Relaxed crystal structures

HgAu2SiSe2S2 (C2), relaxed in r2SCAN:
{"group": "C2", "cell": {"a": 12.989, "b": 6.082, "c": 5.278, "beta": 113.14}, "sites": [["Au", "4c", 0.2601, 0, 0.239], ["Hg", "2a", 0, 0.7547, 0], ["Si", "2b", 0, 0.2327, 0.5], ["Se", "4c", 0.1207, 0.9574, 0.7738], ["S", "4c", 0.1023, 0.4068, 0.3365]]}

HgAu2SiS4 (I-42m), relaxed in r2SCAN:
{"group": "I-42m", "cell": {"a": 5.628, "c": 11.12}, "sites": [["Hg", "2a", 0, 0, 0], ["Si", "2b", 0, 0, 0.5], ["Au", "4d", 0, 0.5, 0.25], ["S", "8i", 0.284, 0.284, 0.1159]]}

Ag2HgGeSe2S2 (C2), relaxed in r2SCAN:
{"group": "C2", "cell": {"a": 13.147, "b": 5.741, "c": 5.783, "beta": 115.41}, "sites": [["Ag", "4c", 0.2473, 0, 0.2908], ["Hg", "2a", 0, 0.5571, 0], ["Ge", "2b", 0, 0.0424, 0.5], ["Se", "4c", 0.1277, 0.8025, 0.8376], ["S", "4c", 0.1091, 0.2531, 0.3712]]}

Ag2HgSiTe2S2 (C2), relaxed in r2SCAN:
{"group": "C2", "cell": {"a": 13.266, "b": 5.941, "c": 5.889, "beta": 114.52}, "sites": [["Ag", "4c", 0.247, 0, 0.3183], ["Hg", "2a", 0, 0.5708, 0], ["Si", "2b", 0, 0.0762, 0.5], ["Te", "4c", 0.135, 0.8195, 0.8358], ["S", "4c", 0.1024, 0.2595, 0.3666]]}

Li2HgGeSe2S2 (C2), relaxed in r2SCAN:
{"group": "C2", "cell": {"a": 12.599, "b": 5.692, "c": 5.684, "beta": 116.17}, "sites": [["Li", "4c", 0.2497, 0, 0.2773], ["Hg", "2a", 0, 0.5076, 0], ["Ge", "2b", 0, 0.0176, 0.5], ["Se", "4c", 0.1315, 0.7837, 0.852], ["S", "4c", 0.1203, 0.2315, 0.3937]]}
